Relaxed structures from a DFT study of interstitial Li at the antiphase boundary on (110) in SiC (F-43m)

They can include metastable forms and reference structures, such as a clean host or a free molecule. Learned potentials proposed many of the starting structures, and made any amorphous part.

A guest at one site (C176LiSi176, charge +1), relaxed in r2SCAN:
353
Lattice="6.1609 -8.7129 0 6.1609 8.7129 0 0 0 34.0665" pbc="T T T"
Si 4.622 -6.33 0.678
Si 7.702 -6.329 0.679
C 6.162 -5.241 0.681
Si 1.541 -1.974 0.681
Si 4.622 -1.974 0.681
Si 7.702 -1.973 0.678
Si 10.783 -1.973 0.678
C 3.082 -0.885 0.686
C 6.162 -0.884 0.68
C 9.242 -0.884 0.679
Si 4.622 2.383 0.679
Si 7.702 2.383 0.678
C 3.082 3.472 0.68
C 6.162 3.472 0.681
C 9.242 3.472 0.681
C 6.162 7.828 0.68
Si 6.162 -8.505 2.228
Si 3.081 -4.149 2.229
Si 6.162 -4.149 2.228
Si 9.242 -4.148 2.228
C 4.622 -3.062 2.209
C 7.702 -3.061 2.207
Si 3.081 0.208 2.231
Si 6.162 0.208 2.228
Si 9.242 0.208 2.227
C 1.541 1.295 2.208
C 4.622 1.295 2.208
C 7.702 1.295 2.207
C 10.783 1.295 2.207
Si 6.162 4.564 2.228
C 4.622 5.652 2.207
C 7.702 5.651 2.209
Si 4.622 -6.328 3.743
Si 7.702 -6.328 3.743
Si 1.541 -1.971 3.744
Si 4.622 -1.971 3.744
Si 7.702 -1.971 3.743
Si 10.782 -1.971 3.743
Si 4.622 2.385 3.743
Si 7.702 2.385 3.743
C 6.162 -5.241 3.776
C 3.081 -0.885 3.778
C 6.162 -0.885 3.776
C 9.242 -0.885 3.775
C 3.081 3.472 3.776
C 6.162 3.471 3.776
C 9.242 3.471 3.776
C 6.162 7.828 3.776
Si 6.162 -8.5 5.329
Si 3.081 -4.144 5.33
Si 6.162 -4.144 5.33
Si 9.242 -4.144 5.329
C 4.621 -3.063 5.253
C 7.702 -3.063 5.253
Si 3.081 0.213 5.33
Si 6.162 0.212 5.329
Si 9.242 0.212 5.329
C 1.541 1.293 5.253
C 4.621 1.293 5.253
C 7.702 1.293 5.253
C 10.782 1.293 5.253
Si 6.162 4.569 5.33
C 4.621 5.65 5.253
C 7.702 5.65 5.253
Si 4.621 -6.337 6.778
Si 7.702 -6.337 6.778
Si 1.541 -1.981 6.778
Si 4.621 -1.981 6.778
Si 7.702 -1.981 6.778
Si 10.782 -1.981 6.778
Si 4.621 2.376 6.778
Si 7.702 2.376 6.778
C 6.161 -5.244 6.907
C 3.081 -0.887 6.908
C 6.161 -0.887 6.907
C 9.242 -0.887 6.907
C 3.081 3.469 6.907
C 6.161 3.469 6.907
C 9.242 3.469 6.907
C 6.161 7.826 6.907
C 6.161 -4.556 8.392
C 3.081 -0.199 8.393
C 6.161 -0.199 8.392
C 9.242 -0.199 8.392
C 3.081 4.157 8.392
C 6.161 4.157 8.392
C 9.242 4.157 8.393
C 6.161 8.514 8.392
Si 4.621 -3.463 8.523
Si 7.701 -3.463 8.523
Si 1.54 0.894 8.523
Si 4.621 0.894 8.523
Si 7.701 0.894 8.523
Si 10.782 0.894 8.523
Si 4.621 5.25 8.523
Si 7.701 5.25 8.523
Si 6.161 -5.655 9.971
C 4.621 -2.38 10.047
C 7.701 -2.38 10.046
Si 3.08 -1.299 9.971
Si 6.161 -1.299 9.971
Si 9.241 -1.299 9.971
C 1.54 1.976 10.046
C 4.621 1.976 10.046
C 7.701 1.976 10.046
C 10.782 1.976 10.046
Si 3.08 3.057 9.971
Si 6.161 3.057 9.971
Si 9.241 3.057 9.971
C 4.621 6.333 10.046
C 7.701 6.333 10.047
Si 6.161 7.414 9.971
C 6.161 -4.558 11.523
C 3.08 -0.202 11.523
C 6.161 -0.202 11.523
C 9.241 -0.202 11.523
C 3.08 4.155 11.523
C 6.161 4.155 11.523
C 9.241 4.155 11.524
C 6.161 8.511 11.523
Si 4.62 -3.472 11.557
Si 7.701 -3.472 11.557
Si 1.54 0.885 11.557
Si 4.621 0.885 11.557
Si 7.701 0.885 11.557
Si 10.781 0.885 11.557
Si 4.62 5.241 11.557
Si 7.701 5.241 11.557
Si 6.16 -5.651 13.072
C 4.62 -2.382 13.092
C 7.701 -2.382 13.092
Si 3.08 -1.294 13.072
Si 6.161 -1.294 13.072
Si 9.241 -1.294 13.072
C 1.54 1.975 13.091
C 4.62 1.975 13.091
C 7.701 1.975 13.092
C 10.781 1.975 13.092
Si 3.08 3.062 13.072
Si 6.161 3.062 13.072
Si 9.241 3.062 13.072
C 4.62 6.331 13.092
C 7.701 6.331 13.092
Si 6.16 7.418 13.072
C 6.16 -4.558 14.618
Si 4.62 -3.469 14.622
Si 7.701 -3.47 14.621
C 3.08 -0.202 14.618
C 6.161 -0.202 14.618
C 9.241 -0.202 14.619
Si 1.54 0.887 14.621
Si 4.62 0.887 14.621
Si 7.701 0.887 14.622
Si 10.781 0.887 14.622
C 3.08 4.154 14.618
C 6.161 4.155 14.618
C 9.241 4.155 14.619
Si 4.62 5.243 14.621
Si 7.701 5.243 14.622
C 6.16 8.511 14.618
Si 6.16 -5.648 16.157
C 4.62 -2.38 16.162
C 7.701 -2.38 16.162
Si 3.08 -1.292 16.156
Si 6.161 -1.292 16.157
Si 9.241 -1.292 16.157
C 1.539 1.977 16.161
C 4.621 1.977 16.161
C 7.701 1.976 16.163
C 10.781 1.976 16.163
Si 3.08 3.064 16.156
Si 6.161 3.065 16.157
Si 9.241 3.065 16.158
C 4.62 6.332 16.162
C 7.701 6.333 16.162
Si 6.16 7.421 16.157
C 6.16 -4.556 17.705
Si 4.62 -3.468 17.693
Si 7.701 -3.469 17.692
C 3.08 -0.199 17.704
C 6.161 -0.201 17.705
C 9.241 -0.201 17.706
Si 1.538 0.888 17.69
Si 4.621 0.888 17.69
Si 7.701 0.888 17.694
Si 10.78 0.888 17.694
C 3.08 4.155 17.704
C 6.161 4.156 17.705
C 9.241 4.156 17.707
Si 4.62 5.244 17.692
Si 7.701 5.245 17.693
C 6.16 8.512 17.705
Si 6.158 -5.647 19.241
C 4.62 -2.377 19.233
C 7.701 -2.381 19.232
Si 3.08 -1.29 19.239
Si 6.162 -1.293 19.241
Si 9.241 -1.293 19.243
C 1.538 1.978 19.228
C 4.622 1.978 19.228
C 7.701 1.977 19.234
C 10.78 1.977 19.234
Si 3.08 3.063 19.239
Si 6.163 3.066 19.241
Si 9.241 3.066 19.244
C 4.62 6.332 19.232
C 7.701 6.336 19.233
Si 6.159 7.42 19.241
Si 1.535 0.889 20.749
Si 4.625 0.889 20.749
C 6.157 -4.55 20.8
Si 4.617 -3.464 20.759
Si 7.702 -3.471 20.757
C 3.08 -0.191 20.799
C 6.163 -0.2 20.801
C 9.241 -0.2 20.803
Si 7.703 0.889 20.76
Si 10.779 0.889 20.76
C 3.08 4.153 20.799
C 6.164 4.163 20.8
C 9.241 4.16 20.804
Si 4.619 5.242 20.757
Si 7.704 5.249 20.759
C 6.158 8.513 20.801
Si 6.149 -5.642 22.343
C 4.618 -2.369 22.282
C 7.705 -2.384 22.278
Si 3.08 -1.29 22.335
Si 6.17 -1.303 22.341
Si 9.241 -1.297 22.348
C 1.531 1.987 22.265
C 4.63 1.987 22.265
C 7.703 1.979 22.281
C 10.779 1.979 22.281
Si 3.08 3.062 22.344
Si 6.173 3.071 22.343
Si 9.241 3.065 22.35
C 4.616 6.329 22.278
C 7.704 6.344 22.282
Si 6.152 7.41 22.341
Si 4.614 -3.451 23.802
Si 7.704 -3.459 23.802
Si 1.466 0.901 23.755
Si 4.695 0.901 23.755
Si 7.713 0.898 23.801
Si 10.769 0.898 23.801
Si 4.618 5.254 23.802
Si 7.708 5.262 23.802
C 6.153 -4.54 23.931
C 3.081 -0.182 23.926
C 6.184 -0.211 23.931
C 9.241 -0.2 23.937
C 3.081 4.146 23.936
C 6.169 4.172 23.931
C 9.242 4.163 23.937
C 6.138 8.502 23.931
Li 3.081 1.114 25.297
C 6.116 -5.204 25.426
C 6.165 -0.887 25.422
C 9.242 -0.885 25.425
C 3.081 3.431 25.413
C 6.207 3.508 25.426
C 9.242 3.479 25.427
C 6.157 7.826 25.422
C 3.081 -0.896 25.451
Si 4.602 -6.336 25.556
Si 7.601 -6.28 25.564
Si 1.533 -1.982 25.559
Si 4.629 -1.982 25.559
Si 7.707 -1.983 25.553
Si 10.777 -1.983 25.553
Si 4.721 2.433 25.564
Si 7.72 2.377 25.556
Si 6.154 -8.508 27.008
Si 9.242 -4.155 27.012
Si 3.081 -4.142 27.016
Si 6.151 -4.128 27.024
Si 6.169 0.205 27.008
Si 9.242 0.21 27.009
Si 6.172 4.585 27.024
C 4.616 -3.052 27.091
C 7.704 -3.067 27.077
C 1.55 1.288 27.072
C 4.613 1.288 27.072
C 7.701 1.297 27.08
C 10.783 1.297 27.08
C 4.619 5.646 27.077
C 7.707 5.661 27.091
Si 3.081 0.152 27.15
Si 4.62 -6.329 28.602
Si 7.703 -6.327 28.605
C 6.162 -5.242 28.559
Si 1.527 -1.986 28.621
Si 4.635 -1.986 28.621
Si 7.706 -1.975 28.6
Si 10.778 -1.975 28.6
C 3.081 -0.916 28.628
C 6.163 -0.887 28.56
C 9.242 -0.885 28.558
Si 4.621 2.386 28.605
Si 7.703 2.383 28.602
C 3.081 3.469 28.561
C 6.162 3.471 28.559
C 9.242 3.472 28.561
C 6.161 7.826 28.56
Si 6.159 -8.507 30.122
Si 3.081 -4.154 30.125
Si 6.166 -4.154 30.125
Si 9.242 -4.149 30.122
C 4.625 -3.069 30.141
C 7.703 -3.062 30.129
Si 6.165 0.206 30.122
Si 9.242 0.207 30.119
C 1.541 1.294 30.131
C 4.622 1.294 30.131
C 7.702 1.295 30.129
C 10.782 1.295 30.129
Si 6.158 4.559 30.125
C 7.699 5.644 30.141
C 4.621 5.651 30.129
Si 3.081 0.211 30.157
Si 4.622 -6.332 31.672
Si 7.702 -6.33 31.675
C 6.163 -5.243 31.66
Si 1.539 -1.976 31.679
Si 4.624 -1.976 31.679
Si 7.703 -1.974 31.671
Si 10.782 -1.974 31.671
C 3.082 -0.888 31.675
C 6.162 -0.885 31.658
C 9.242 -0.884 31.657
Si 4.622 2.383 31.675
Si 7.702 2.381 31.672
C 3.082 3.471 31.658
C 6.161 3.47 31.66
C 9.242 3.47 31.661
C 6.162 7.828 31.658
Si 6.162 -8.507 33.209
Si 3.082 -4.152 33.21
Si 6.163 -4.151 33.21
Si 9.242 -4.15 33.209
C 4.622 -3.064 33.206
C 7.702 -3.062 33.202
Si 3.082 0.206 33.219
Si 6.162 0.206 33.209
Si 9.242 0.206 33.208
C 1.542 1.294 33.204
C 4.621 1.294 33.204
C 7.702 1.294 33.203
C 10.783 1.294 33.203
Si 6.161 4.562 33.21
C 7.702 5.649 33.206
C 4.622 5.651 33.202

A guest at one site (C176LiSi176, charge +1), relaxed in r2SCAN:
353
Lattice="6.1609 -8.7129 0 6.1609 8.7129 0 0 0 34.0665" pbc="T T T"
Si 7.643 -6.329 0.609
Si 4.679 2.384 0.609
Si 4.61 -6.331 0.665
C 6.145 -5.23 0.671
Si 1.535 -1.982 0.662
Si 4.626 -1.982 0.662
Si 7.699 -1.962 0.66
Si 10.785 -1.962 0.66
C 3.081 -0.897 0.666
C 6.157 -0.878 0.674
C 9.242 -0.879 0.676
Si 7.712 2.382 0.665
C 3.081 3.478 0.672
C 6.177 3.483 0.671
C 9.242 3.476 0.676
C 6.165 7.835 0.674
Si 6.153 -8.51 2.223
Si 3.081 -4.15 2.223
Si 6.157 -4.146 2.223
Si 9.242 -4.062 2.221
C 4.621 -3.06 2.206
C 7.689 -3.041 2.206
Si 3.081 0.124 2.224
Si 6.17 0.203 2.222
Si 9.241 0.208 2.222
C 1.538 1.296 2.207
C 4.623 1.296 2.207
C 7.701 1.3 2.206
C 10.782 1.299 2.206
Li 3.081 2.388 2.214
Si 6.165 4.567 2.223
C 4.633 5.672 2.206
C 7.701 5.653 2.206
Si 4.61 -6.33 3.746
Si 1.535 -1.981 3.749
Si 4.627 -1.981 3.749
Si 10.785 -1.961 3.75
Si 7.712 2.383 3.746
Si 7.64 -6.328 3.804
C 6.144 -5.231 3.784
Si 7.698 -1.961 3.75
C 3.081 -0.899 3.788
C 6.157 -0.88 3.779
C 9.241 -0.881 3.778
Si 4.682 2.384 3.804
C 3.081 3.473 3.777
C 6.178 3.482 3.784
C 9.242 3.475 3.777
C 6.165 7.833 3.779
Si 6.153 -8.508 5.344
Si 3.081 -4.146 5.338
Si 6.156 -4.139 5.346
Si 9.242 -4.138 5.343
C 4.62 -3.062 5.261
C 7.7 -3.063 5.254
Si 3.081 0.208 5.342
Si 6.169 0.205 5.344
Si 9.241 0.212 5.338
C 1.535 1.285 5.276
C 4.627 1.285 5.276
C 7.702 1.294 5.257
C 10.781 1.294 5.257
Si 6.166 4.574 5.346
C 4.622 5.65 5.254
C 7.702 5.651 5.261
Si 4.62 -6.339 6.789
Si 7.7 -6.336 6.803
Si 1.541 -1.982 6.791
Si 4.62 -1.982 6.791
Si 7.703 -1.984 6.79
Si 10.78 -1.984 6.79
Si 4.622 2.376 6.803
Si 7.703 2.374 6.789
C 6.16 -5.243 6.915
C 3.081 -0.887 6.914
C 6.163 -0.891 6.915
C 9.242 -0.888 6.912
C 3.081 3.469 6.911
C 6.162 3.47 6.915
C 9.242 3.469 6.913
C 6.159 7.822 6.915
C 6.161 -4.556 8.401
C 3.081 -0.2 8.4
C 6.162 -0.201 8.4
C 9.241 -0.201 8.398
C 3.081 4.156 8.399
C 6.162 4.157 8.401
C 9.242 4.156 8.399
C 6.161 8.512 8.4
Si 4.62 -3.464 8.537
Si 7.701 -3.465 8.537
Si 1.54 0.89 8.541
Si 4.621 0.89 8.541
Si 7.702 0.892 8.535
Si 10.781 0.892 8.535
Si 4.621 5.248 8.537
Si 7.702 5.248 8.537
Si 6.16 -5.657 9.986
Si 3.081 -1.302 9.986
Si 6.161 -1.301 9.986
Si 9.241 -1.3 9.985
Si 3.081 3.055 9.986
Si 6.162 3.056 9.986
Si 9.242 3.055 9.985
Si 6.161 7.412 9.986
C 4.621 -2.382 10.054
C 7.702 -2.382 10.054
C 1.54 1.974 10.056
C 4.621 1.974 10.056
C 7.701 1.974 10.053
C 10.782 1.974 10.053
C 4.621 6.331 10.053
C 7.701 6.331 10.054
C 6.161 -4.56 11.531
C 3.081 -0.204 11.531
C 6.161 -0.204 11.531
C 9.242 -0.204 11.53
C 3.081 4.152 11.531
C 6.161 4.153 11.531
C 9.242 4.152 11.531
C 6.161 8.509 11.531
Si 4.621 -3.474 11.572
Si 7.701 -3.474 11.572
Si 1.54 0.882 11.573
Si 4.621 0.882 11.573
Si 7.701 0.882 11.571
Si 10.782 0.882 11.571
Si 4.621 5.239 11.571
Si 7.701 5.239 11.572
Si 6.161 -5.654 13.087
C 4.621 -2.385 13.099
C 7.701 -2.385 13.099
Si 3.081 -1.298 13.087
Si 6.161 -1.298 13.087
Si 9.242 -1.298 13.087
C 1.54 1.972 13.1
C 4.621 1.972 13.1
C 7.701 1.972 13.099
C 10.782 1.972 13.099
Si 3.081 3.059 13.087
Si 6.161 3.059 13.087
Si 9.242 3.059 13.087
C 4.621 6.328 13.099
C 7.701 6.328 13.099
Si 6.161 7.415 13.087
C 6.161 -4.562 14.626
Si 4.621 -3.473 14.636
Si 7.701 -3.473 14.636
C 3.081 -0.206 14.626
C 6.161 -0.206 14.626
C 9.242 -0.206 14.626
Si 1.54 0.883 14.636
Si 4.621 0.883 14.636
Si 7.701 0.883 14.636
Si 10.782 0.883 14.636
C 3.081 4.151 14.626
C 6.161 4.151 14.626
C 9.242 4.151 14.626
Si 4.621 5.24 14.636
Si 7.701 5.239 14.636
C 6.161 8.507 14.626
Si 6.161 -5.653 16.172
C 4.621 -2.385 16.169
C 7.701 -2.385 16.169
Si 3.081 -1.297 16.172
Si 6.161 -1.297 16.172
Si 9.242 -1.297 16.171
C 1.54 1.972 16.17
C 4.621 1.972 16.17
C 7.701 1.972 16.169
C 10.782 1.972 16.169
Si 3.081 3.06 16.172
Si 6.161 3.06 16.172
Si 9.242 3.06 16.171
C 4.621 6.328 16.169
C 7.701 6.328 16.169
Si 6.161 7.416 16.171
C 6.161 -4.562 17.713
Si 4.621 -3.473 17.707
Si 7.701 -3.473 17.707
C 3.081 -0.206 17.713
C 6.161 -0.206 17.713
C 9.242 -0.206 17.713
Si 1.54 0.883 17.707
Si 4.621 0.883 17.707
Si 7.701 0.883 17.707
Si 10.782 0.883 17.707
C 3.081 4.151 17.713
C 6.161 4.151 17.713
C 9.242 4.151 17.713
Si 4.621 5.24 17.707
Si 7.701 5.24 17.707
C 6.161 8.507 17.713
C 4.621 -2.385 19.239
C 7.701 -2.385 19.239
C 1.54 1.972 19.239
C 4.621 1.972 19.239
C 7.701 1.972 19.239
C 10.782 1.972 19.239
C 4.621 6.328 19.239
C 7.701 6.328 19.239
Si 6.161 -5.654 19.256
Si 3.081 -1.297 19.256
Si 6.161 -1.297 19.256
Si 9.242 -1.297 19.256
Si 3.081 3.059 19.256
Si 6.161 3.059 19.256
Si 9.242 3.059 19.256
Si 6.161 7.415 19.256
C 6.161 -4.56 20.808
Si 4.621 -3.474 20.771
Si 7.701 -3.474 20.771
C 3.081 -0.204 20.808
C 6.161 -0.204 20.808
C 9.242 -0.204 20.808
Si 1.54 0.882 20.771
Si 4.621 0.882 20.771
Si 7.701 0.882 20.771
Si 10.782 0.882 20.771
C 3.081 4.153 20.808
C 6.161 4.153 20.808
C 9.242 4.153 20.808
Si 4.621 5.239 20.771
Si 7.701 5.239 20.771
C 6.161 8.509 20.808
C 4.621 -2.382 22.284
C 7.701 -2.382 22.284
C 1.54 1.975 22.284
C 4.621 1.975 22.284
C 7.701 1.975 22.285
C 10.782 1.975 22.285
C 4.621 6.331 22.284
C 7.701 6.331 22.284
Si 6.161 -5.657 22.357
Si 3.081 -1.301 22.357
Si 6.161 -1.301 22.357
Si 9.242 -1.301 22.357
Si 3.081 3.056 22.357
Si 6.161 3.056 22.357
Si 9.242 3.056 22.357
Si 6.161 7.412 22.357
Si 4.621 -3.464 23.805
Si 7.701 -3.464 23.805
Si 1.54 0.892 23.805
Si 4.621 0.892 23.805
Si 7.701 0.893 23.806
Si 10.782 0.893 23.806
Si 4.621 5.249 23.805
Si 7.701 5.249 23.805
C 6.161 -4.556 23.938
C 3.081 -0.2 23.938
C 6.161 -0.2 23.938
C 9.242 -0.2 23.939
C 3.081 4.157 23.938
C 6.161 4.156 23.938
C 9.242 4.156 23.939
C 6.161 8.513 23.938
C 6.161 -5.244 25.424
C 3.081 -0.887 25.424
C 6.161 -0.887 25.424
C 9.242 -0.887 25.424
C 3.081 3.469 25.424
C 6.161 3.469 25.424
C 9.242 3.469 25.424
C 6.161 7.826 25.424
Si 7.701 -6.337 25.549
Si 4.621 2.376 25.549
Si 4.621 -6.337 25.551
Si 1.54 -1.981 25.55
Si 4.621 -1.981 25.55
Si 7.701 -1.981 25.55
Si 10.782 -1.981 25.55
Si 7.701 2.375 25.55
Si 6.161 -8.5 26.998
Si 3.081 -4.144 26.999
Si 6.161 -4.143 26.998
Si 9.242 -4.143 26.998
Si 3.081 0.213 26.998
Si 6.161 0.213 26.998
Si 9.242 0.213 26.999
Si 6.161 4.57 26.998
C 4.621 -3.063 27.078
C 7.701 -3.063 27.078
C 1.54 1.294 27.077
C 4.621 1.294 27.077
C 7.701 1.294 27.079
C 10.782 1.294 27.079
C 4.621 5.65 27.078
C 7.701 5.65 27.078
Si 4.621 -6.327 28.586
Si 7.701 -6.327 28.583
C 6.161 -5.24 28.555
Si 1.54 -1.97 28.585
Si 4.621 -1.97 28.585
Si 7.702 -1.97 28.585
Si 10.782 -1.97 28.585
C 3.081 -0.884 28.555
C 6.161 -0.884 28.555
C 9.242 -0.884 28.556
Si 4.621 2.386 28.583
Si 7.702 2.386 28.586
C 3.081 3.472 28.555
C 6.161 3.473 28.555
C 9.242 3.473 28.556
C 6.161 7.829 28.555
Si 6.16 -8.504 30.099
Si 3.081 -4.148 30.101
Si 6.16 -4.147 30.099
Si 9.242 -4.147 30.099
C 4.62 -3.059 30.124
C 7.702 -3.061 30.124
Si 3.081 0.209 30.099
Si 6.163 0.209 30.099
Si 9.242 0.209 30.102
C 1.54 1.296 30.12
C 4.621 1.296 30.12
C 7.701 1.297 30.125
C 10.782 1.297 30.125
Si 6.162 4.566 30.099
C 4.621 5.652 30.124
C 7.702 5.653 30.124
Si 7.699 -6.327 31.64
C 6.163 -0.885 31.65
Si 4.623 2.386 31.64
C 6.16 7.828 31.65
Si 4.62 -6.328 31.652
C 6.161 -5.238 31.65
Si 1.541 -1.972 31.65
Si 4.621 -1.972 31.65
Si 7.703 -1.972 31.65
Si 10.78 -1.972 31.65
C 3.081 -0.881 31.651
C 9.242 -0.883 31.652
Si 7.703 2.384 31.652
C 3.081 3.473 31.652
C 6.162 3.475 31.65
C 9.242 3.474 31.652
Si 6.153 -8.511 33.185
Si 3.081 -4.15 33.19
Si 6.156 -4.143 33.183
Si 9.242 -4.142 33.183
C 4.62 -3.059 33.194
C 7.7 -3.059 33.199
Si 3.081 0.204 33.187
Si 6.169 0.201 33.185
Si 9.242 0.208 33.19
C 1.535 1.289 33.18
C 4.626 1.289 33.18
C 7.702 1.297 33.197
C 10.781 1.297 33.197
Si 6.166 4.57 33.183
C 4.622 5.654 33.199
C 7.702 5.654 33.194
